Relaxed structures from a DFT study of S on As's site at the As core of the 30° Shockley partial in GaAs (F-43m)

They can include metastable forms and reference structures, such as a clean host or a free molecule. Learned potentials proposed many of the starting structures, and made any amorphous part.

The defect in the dipole's cell (As287Ga288S, charge -1), relaxed in r2SCAN:
576
Lattice="21.4436 -19.6645 0.9696 20.3312 19.6645 -0.8532 0 0 16.0337" pbc="T T T"
As 12.497 9.406 -0.358
Ga 28.742 10.264 -0.287
As 17.19 6.123 -0.183
As 24.159 6.133 -0.151
Ga 19.51 6.937 -0.15
Ga 26.465 6.957 -0.205
As 19.491 9.393 -0.162
As 26.442 9.415 -0.208
Ga 14.83 10.215 -0.232
Ga 21.808 10.212 -0.155
As 14.856 12.677 -0.203
As 21.915 2.856 -0.072
Ga 17.241 3.666 -0.118
Ga 24.22 3.678 -0.098
As 21.815 12.667 -0.119
Ga 17.188 13.488 -0.128
Ga 24.127 13.494 -0.149
As 24.166 15.944 -0.071
Ga 15.101 0.384 0.033
Ga 22.026 0.402 0.045
As 17.252 15.943 -0.041
Ga 19.584 16.777 -0.012
As 12.809 -0.433 0.118
Ga 26.86 -2.859 0.237
Ga 12.945 -2.872 0.25
As 29.296 -6.941 0.403
Ga 10.709 -6.171 0.442
S 10.693 -3.758 0.423
As 31.642 -3.586 0.396
Ga 31.623 -6.07 0.496
As 8.397 -6.949 0.597
Ga 6.135 -2.863 0.736
Ga 33.998 -2.807 0.864
As 6.253 -0.412 0.906
Ga 3.987 0.419 0.945
As 41.206 -0.425 1.117
Ga 38.924 0.412 1.172
As 4.239 2.872 1.21
As 34.158 -0.364 1.283
Ga 6.612 3.647 1.293
As 6.65 6.119 1.383
Ga 34.488 3.75 1.507
As 34.528 6.193 1.536
Ga 8.99 6.918 1.558
Ga 11.329 10.251 1.619
As 11.412 2.785 1.7
As 32.188 2.999 1.675
As 13.685 6.119 1.723
Ga 29.909 7.009 1.67
As 29.891 9.452 1.693
As 9.447 -0.581 1.752
Ga 13.719 3.656 1.802
Ga 27.679 3.685 1.849
As 27.624 6.144 1.79
Ga 16.011 6.939 1.805
As 16.001 9.398 1.786
As 22.964 9.392 1.844
Ga 18.326 10.213 1.84
Ga 25.273 10.211 1.807
As 25.265 12.66 1.84
As 18.425 2.854 1.908
As 25.383 2.859 1.909
Ga 20.738 3.669 1.918
As 20.679 6.122 1.862
Ga 22.991 6.939 1.853
As 18.344 12.67 1.877
Ga 20.665 13.492 1.896
As 23.22 -0.42 2.045
As 30.041 -0.408 1.953
Ga 25.519 0.405 2.008
As 20.721 15.947 1.981
Ga 23.042 16.784 1.961
As 16.237 -0.411 2.084
Ga 11.608 0.345 2.125
Ga 18.545 0.404 2.052
As 18.73 -16.788 2.213
Ga 21.045 -15.961 2.183
As 21.041 -3.686 2.185
Ga 16.368 -2.858 2.189
Ga 23.354 -2.871 2.19
As 21.11 -13.504 2.256
Ga 16.501 -12.668 2.312
Ga 23.433 -12.688 2.269
As 16.505 -10.218 2.331
As 23.454 -10.231 2.293
Ga 18.815 -9.405 2.29
Ga 25.781 -9.422 2.338
As 18.792 -6.953 2.268
As 25.771 -6.963 2.307
Ga 14.155 -6.141 2.336
Ga 21.104 -6.139 2.255
As 14.057 -3.692 2.276
As 28.052 -3.681 2.284
Ga 30.372 -2.822 2.321
Ga 11.862 -9.393 2.439
Ga 28.095 -6.138 2.379
Ga 32.166 0.657 2.376
As 30.453 -10.265 2.487
As 11.842 -6.927 2.46
As 32.794 -6.936 2.537
Ga 9.49 -2.817 2.538
Ga 7.234 -6.186 2.637
As 7.247 -3.755 2.694
Ga 35.135 -6.15 2.759
As 35.19 -3.692 2.846
Ga 37.547 -2.89 2.942
Ga 7.564 0.357 2.936
As 2.864 -0.417 2.963
Ga 0.572 0.416 3.033
As 37.781 -0.437 3.156
Ga 35.501 0.366 3.25
As 7.789 2.811 3.315
As 35.616 2.856 3.46
Ga 33.374 7.011 3.549
Ga 10.155 3.581 3.617
As 10.164 6.07 3.602
Ga 31.083 3.854 3.688
As 31.049 6.271 3.678
Ga 12.49 6.926 3.7
As 12.496 9.404 3.651
Ga 28.735 10.228 3.725
As 14.923 2.848 3.845
As 28.841 2.865 3.84
As 17.189 6.123 3.826
Ga 26.463 6.951 3.801
As 19.491 9.393 3.846
As 26.431 9.402 3.801
Ga 14.827 10.219 3.777
As 14.849 12.683 3.808
As 21.914 2.852 3.931
Ga 17.244 3.668 3.894
Ga 24.217 3.671 3.907
As 24.159 6.125 3.855
Ga 19.509 6.938 3.859
Ga 21.808 10.212 3.853
As 21.817 12.667 3.889
Ga 17.182 13.49 3.884
Ga 24.13 13.491 3.865
As 24.175 15.946 3.944
As 19.752 -0.417 4.048
Ga 22.05 0.401 4.034
Ga 28.912 0.383 3.977
As 17.238 15.946 3.978
Ga 19.57 16.778 4
As 26.628 -0.422 4.054
Ga 15.05 0.402 4.085
As 22.192 -16.785 4.178
Ga 17.579 -15.965 4.234
Ga 24.528 -15.963 4.188
As 17.553 -3.686 4.191
As 24.532 -3.695 4.217
Ga 19.86 -2.868 4.17
As 12.738 -0.429 4.196
As 17.642 -13.506 4.298
As 24.592 -13.504 4.275
Ga 19.954 -12.686 4.267
Ga 26.929 -12.699 4.341
As 19.97 -10.229 4.29
Ga 15.347 -9.405 4.341
Ga 22.287 -9.414 4.292
As 15.323 -6.957 4.325
As 22.269 -6.959 4.268
Ga 17.627 -6.136 4.268
Ga 24.59 -6.149 4.295
Ga 12.931 -2.866 4.304
Ga 26.849 -2.867 4.252
As 13.039 -10.211 4.414
As 26.955 -10.233 4.357
As 29.299 -6.937 4.411
As 31.657 -3.584 4.401
Ga 29.289 -9.413 4.463
Ga 10.669 -6.141 4.493
Ga 31.629 -6.068 4.502
As 10.644 -3.682 4.506
As 8.384 -6.994 4.616
Ga 6.159 -2.895 4.755
Ga 34.037 -2.845 4.856
As 6.353 -0.438 4.917
Ga 32.249 0.654 4.859
Ga 4.056 0.417 4.973
As 41.163 -0.422 5.13
Ga 38.872 0.414 5.204
As 4.246 2.875 5.221
As 34.368 -0.43 5.278
Ga 6.602 3.674 5.294
As 6.647 6.136 5.388
Ga 34.508 3.757 5.478
As 34.533 6.199 5.53
As 32.225 2.979 5.637
Ga 8.989 6.924 5.567
Ga 11.329 10.253 5.628
As 11.379 2.779 5.72
As 13.676 6.108 5.736
Ga 29.902 7.007 5.711
As 29.891 9.443 5.717
Ga 13.715 3.641 5.816
Ga 27.669 3.684 5.827
As 27.617 6.14 5.799
Ga 16.006 6.932 5.814
As 15.997 9.393 5.792
Ga 18.324 10.207 5.847
Ga 25.27 10.202 5.818
As 30.238 -0.35 5.948
As 18.439 2.857 5.913
As 25.374 2.855 5.917
Ga 20.748 3.671 5.926
As 20.682 6.123 5.869
Ga 22.994 6.936 5.859
As 22.961 9.388 5.853
As 25.258 12.649 5.857
As 18.343 12.664 5.882
Ga 20.663 13.488 5.903
Ga 18.597 0.407 6.036
Ga 25.482 0.401 6.041
As 20.716 15.943 5.984
Ga 23.033 16.783 5.969
As 16.311 -0.422 6.051
As 23.194 -0.425 6.064
As 18.718 -16.786 6.224
Ga 21.038 -15.96 6.193
As 21.034 -3.688 6.189
Ga 16.411 -2.872 6.2
Ga 23.347 -2.875 6.196
As 21.106 -13.502 6.265
Ga 16.505 -12.666 6.314
Ga 23.43 -12.684 6.277
As 16.505 -10.217 6.336
As 23.454 -10.226 6.301
Ga 18.814 -9.405 6.296
Ga 25.782 -9.415 6.35
As 18.789 -6.953 6.274
As 25.777 -6.954 6.317
Ga 14.165 -6.16 6.337
Ga 21.101 -6.14 6.263
As 14.124 -3.713 6.271
As 28.073 -3.661 6.289
Ga 30.399 -2.784 6.319
Ga 11.614 0.37 6.264
Ga 11.878 -9.445 6.437
As 11.871 -7.009 6.43
Ga 28.105 -6.124 6.386
As 30.452 -10.261 6.496
As 32.79 -6.934 6.548
Ga 7.229 -6.207 6.647
Ga 9.522 -2.998 6.632
As 7.227 -3.772 6.738
Ga 35.13 -6.148 6.778
As 35.174 -3.688 6.881
As 2.849 -0.416 6.945
Ga 37.526 -2.876 6.961
Ga 0.567 0.419 7.011
Ga 7.343 0.418 7.017
As 37.696 -0.415 7.199
As 9.521 -0.618 7.298
Ga 35.404 0.45 7.333
As 7.757 2.844 7.323
As 35.594 2.91 7.48
Ga 10.151 3.59 7.646
As 10.156 6.075 7.613
Ga 33.376 6.981 7.56
Ga 31.082 3.728 7.675
As 31.07 6.179 7.677
Ga 12.488 6.927 7.711
As 12.494 9.404 7.659
Ga 28.725 10.228 7.734
As 14.95 2.849 7.85
As 28.81 2.884 7.839
As 17.197 6.131 7.834
Ga 26.458 6.939 7.812
As 26.429 9.39 7.81
Ga 14.828 10.213 7.785
As 14.854 12.675 7.813
Ga 28.995 0.439 7.912
As 21.917 2.852 7.942
Ga 17.261 3.679 7.897
Ga 24.219 3.672 7.918
As 24.153 6.124 7.865
Ga 19.516 6.942 7.866
As 19.49 9.395 7.855
Ga 21.806 10.21 7.862
As 21.808 12.664 7.9
Ga 17.185 13.487 7.888
Ga 24.118 13.484 7.876
As 26.694 -0.411 8.032
As 17.247 15.943 7.975
As 24.144 15.935 7.957
Ga 19.578 16.777 8.007
As 12.967 -0.46 8.145
As 19.747 -0.418 8.066
Ga 15.213 0.409 8.056
Ga 22.039 0.399 8.054
As 22.19 -16.784 8.184
Ga 17.577 -15.957 8.248
Ga 24.524 -15.96 8.199
As 17.574 -3.692 8.21
As 24.535 -3.687 8.223
Ga 19.874 -2.869 8.185
As 17.637 -13.498 8.309
As 24.589 -13.503 8.281
Ga 19.951 -12.682 8.277
As 19.968 -10.225 8.299
Ga 22.287 -9.41 8.301
As 15.325 -6.969 8.335
As 22.271 -6.954 8.276
Ga 17.628 -6.143 8.279
Ga 24.593 -6.144 8.303
Ga 12.988 -2.918 8.289
Ga 26.856 -2.86 8.252
Ga 26.928 -12.703 8.356
As 13.04 -10.241 8.43
As 26.954 -10.236 8.369
Ga 15.344 -9.418 8.352
As 29.294 -6.938 8.421
As 31.641 -3.584 8.412
Ga 29.286 -9.414 8.473
Ga 10.733 -6.302 8.475
Ga 31.623 -6.067 8.513
As 10.76 -3.897 8.493
As 8.396 -7.005 8.621
Ga 6.111 -2.891 8.768
Ga 33.998 -2.805 8.879
As 6.15 -0.428 8.953
Ga 3.908 0.433 9.008
As 41.19 -0.424 9.12
Ga 38.911 0.414 9.179
As 4.222 2.879 9.239
As 34.159 -0.362 9.298
Ga 6.594 3.662 9.329
As 6.642 6.127 9.408
Ga 34.486 3.753 9.527
As 34.524 6.196 9.558
Ga 8.986 6.921 9.584
Ga 11.328 10.251 9.637
As 11.431 2.798 9.711
As 32.187 2.998 9.693
As 13.691 6.126 9.74
Ga 29.907 6.994 9.689
As 29.895 9.431 9.71
Ga 13.745 3.666 9.817
As 27.621 6.134 9.808
Ga 16.017 6.944 9.823
As 16.002 9.401 9.803
Ga 25.274 10.208 9.823
As 9.585 -0.631 9.855
As 18.442 2.858 9.923
As 25.38 2.855 9.927
Ga 20.749 3.674 9.934
Ga 27.677 3.678 9.867
As 20.684 6.126 9.878
Ga 22.995 6.94 9.87
As 22.965 9.392 9.862
Ga 18.326 10.214 9.858
As 18.339 12.67 9.895
As 25.27 12.657 9.859
Ga 20.659 13.489 9.915
As 30.039 -0.407 9.971
Ga 25.517 0.402 10.026
As 20.71 15.943 10.002
Ga 23.028 16.778 9.991
As 16.327 -0.42 10.089
As 23.218 -0.421 10.065
Ga 11.783 0.38 10.095
Ga 18.607 0.409 10.065
As 18.724 -16.786 10.229
Ga 21.039 -15.957 10.201
As 21.04 -3.686 10.206
Ga 16.426 -2.872 10.213
Ga 23.353 -2.872 10.208
As 21.105 -13.501 10.272
Ga 16.499 -12.669 10.33
Ga 23.429 -12.685 10.287
As 23.45 -10.228 10.31
Ga 18.813 -9.405 10.308
As 18.791 -6.953 10.287
As 25.768 -6.962 10.327
Ga 14.172 -6.167 10.348
Ga 21.103 -6.139 10.273
As 14.142 -3.719 10.29
As 28.049 -3.68 10.301
Ga 30.37 -2.821 10.338
As 16.503 -10.219 10.351
Ga 25.778 -9.421 10.36
Ga 28.093 -6.137 10.397
Ga 32.166 0.657 10.394
As 30.45 -10.263 10.505
Ga 11.889 -9.471 10.463
As 11.891 -7.044 10.468
Ga 9.579 -3.024 10.456
As 32.792 -6.935 10.554
Ga 7.241 -6.185 10.642
As 7.261 -3.746 10.719
Ga 35.134 -6.15 10.776
As 35.187 -3.691 10.862
Ga 7.483 0.36 10.907
Ga 37.543 -2.889 10.959
As 2.782 -0.422 10.989
Ga 0.514 0.421 11.05
As 37.779 -0.435 11.171
Ga 35.5 0.367 11.267
As 7.811 2.797 11.32
As 35.613 2.858 11.48
As 10.167 6.063 11.616
Ga 33.377 7.003 11.586
Ga 10.185 3.571 11.652
Ga 31.082 3.852 11.709
As 31.05 6.268 11.699
Ga 12.492 6.927 11.719
As 12.495 9.404 11.668
Ga 28.735 10.226 11.733
As 17.197 6.13 11.842
Ga 26.464 6.95 11.818
As 26.433 9.399 11.816
Ga 14.827 10.22 11.795
As 14.847 12.683 11.825
As 14.945 2.854 11.859
As 28.84 2.864 11.86
Ga 17.258 3.676 11.906
Ga 24.217 3.671 11.926
As 24.159 6.126 11.873
Ga 19.516 6.943 11.875
As 19.494 9.397 11.863
Ga 21.811 10.215 11.87
As 21.819 12.669 11.906
Ga 17.179 13.49 11.902
Ga 24.131 13.495 11.878
Ga 28.911 0.382 11.997
As 21.916 2.854 11.951
As 17.233 15.945 11.996
As 24.191 15.946 11.961
Ga 19.563 16.777 12.02
As 12.865 -0.433 12.146
As 19.761 -0.415 12.083
As 26.626 -0.421 12.074
Ga 15.137 0.406 12.057
Ga 22.056 0.402 12.061
As 22.18 -16.783 12.198
Ga 24.517 -15.957 12.219
As 17.569 -3.688 12.232
As 24.53 -3.694 12.237
Ga 19.873 -2.867 12.201
Ga 17.576 -15.963 12.253
As 17.639 -13.504 12.318
As 24.586 -13.5 12.294
Ga 19.952 -12.684 12.286
As 19.967 -10.227 12.31
Ga 22.285 -9.413 12.311
As 22.267 -6.957 12.288
Ga 17.633 -6.138 12.293
Ga 24.588 -6.148 12.315
Ga 12.965 -2.885 12.267
Ga 26.847 -2.867 12.271
Ga 26.927 -12.706 12.374
As 26.955 -10.238 12.379
Ga 15.349 -9.409 12.367
As 15.33 -6.962 12.351
As 29.298 -6.938 12.428
As 31.656 -3.584 12.417
As 13.044 -10.222 12.466
Ga 29.287 -9.414 12.483
Ga 10.712 -6.216 12.452
Ga 31.628 -6.069 12.52
As 10.715 -3.791 12.47
As 8.399 -6.998 12.618
Ga 6.171 -2.861 12.767
Ga 34.037 -2.845 12.874
As 6.271 -0.41 12.917
Ga 32.251 0.652 12.879
Ga 3.997 0.413 12.967
As 41.143 -0.423 13.159
Ga 38.859 0.413 13.227
As 4.242 2.867 13.236
As 34.372 -0.431 13.296
Ga 6.62 3.623 13.329
As 6.654 6.102 13.407
Ga 34.508 3.756 13.504
As 34.535 6.197 13.564
Ga 8.992 6.913 13.585
Ga 11.327 10.251 13.645
As 11.419 2.785 13.728
As 32.226 2.978 13.657
As 13.688 6.119 13.749
Ga 29.904 7.015 13.73
As 29.891 9.454 13.733
As 9.448 -0.598 13.752
Ga 13.727 3.655 13.826
Ga 27.67 3.688 13.846
As 27.619 6.146 13.817
Ga 16.012 6.94 13.83
As 16.002 9.398 13.809
Ga 25.277 10.212 13.831
As 18.436 2.858 13.933
As 25.375 2.859 13.937
Ga 20.746 3.672 13.945
As 20.684 6.125 13.887
Ga 22.996 6.941 13.877
As 22.967 9.394 13.87
Ga 18.327 10.211 13.864
As 18.345 12.666 13.899
As 25.271 12.661 13.866
Ga 20.665 13.49 13.919
As 30.239 -0.35 13.965
As 20.72 15.943 13.999
Ga 23.038 16.783 13.979
As 16.291 -0.415 14.085
As 23.192 -0.422 14.092
Ga 11.613 0.34 14.117
Ga 18.584 0.408 14.067
Ga 25.481 0.404 14.064
As 18.713 -16.787 14.243
Ga 21.033 -15.958 14.214
As 21.037 -3.686 14.22
Ga 16.399 -2.862 14.227
Ga 23.349 -2.873 14.221
As 21.104 -13.501 14.283
Ga 16.506 -12.665 14.337
Ga 23.427 -12.683 14.298
As 23.453 -10.225 14.319
Ga 18.815 -9.404 14.319
As 18.789 -6.951 14.301
As 25.778 -6.954 14.334
Ga 21.101 -6.139 14.285
As 14.098 -3.704 14.288
As 28.074 -3.661 14.306
Ga 30.399 -2.785 14.337
As 16.506 -10.215 14.363
Ga 25.783 -9.416 14.368
Ga 14.169 -6.151 14.356
Ga 28.106 -6.124 14.404
As 30.452 -10.27 14.512
Ga 11.872 -9.419 14.481
As 11.865 -6.967 14.464
Ga 9.542 -2.884 14.453
As 32.789 -6.936 14.565
Ga 7.239 -6.179 14.637
As 7.279 -3.748 14.749
Ga 35.129 -6.148 14.796
As 35.173 -3.689 14.898
Ga 37.525 -2.878 14.98
As 2.838 -0.419 14.961
Ga 7.585 0.331 14.996
Ga 0.563 0.419 15.035
As 37.699 -0.418 15.227
As 7.805 2.796 15.349
Ga 35.406 0.445 15.355
As 35.598 2.904 15.5
As 10.168 6.069 15.626
Ga 33.372 6.998 15.587
Ga 10.168 3.58 15.655
Ga 31.084 3.733 15.693
As 31.07 6.186 15.696
Ga 12.492 6.93 15.725
Ga 28.997 0.442 15.929
As 14.926 2.838 15.868
As 28.812 2.888 15.857
As 26.698 -0.409 16.049
As 19.726 -0.414 16.098
As 22.193 -16.784 16.199
Ga 24.53 -15.961 16.213
As 17.554 -3.683 16.239
As 24.54 -3.687 16.242
Ga 19.861 -2.864 16.209
Ga 17.579 -15.959 16.268
As 17.641 -13.501 16.328
As 24.592 -13.504 16.297
Ga 19.954 -12.684 16.296
As 19.972 -10.227 16.318
Ga 22.289 -9.411 16.319
As 22.274 -6.955 16.295
Ga 17.623 -6.135 16.302
Ga 24.595 -6.143 16.32
Ga 26.935 -12.713 16.368
As 26.957 -10.243 16.382
Ga 15.342 -9.406 16.375
As 15.316 -6.954 16.362
As 13.032 -10.215 16.466
Ga 29.288 -9.418 16.488
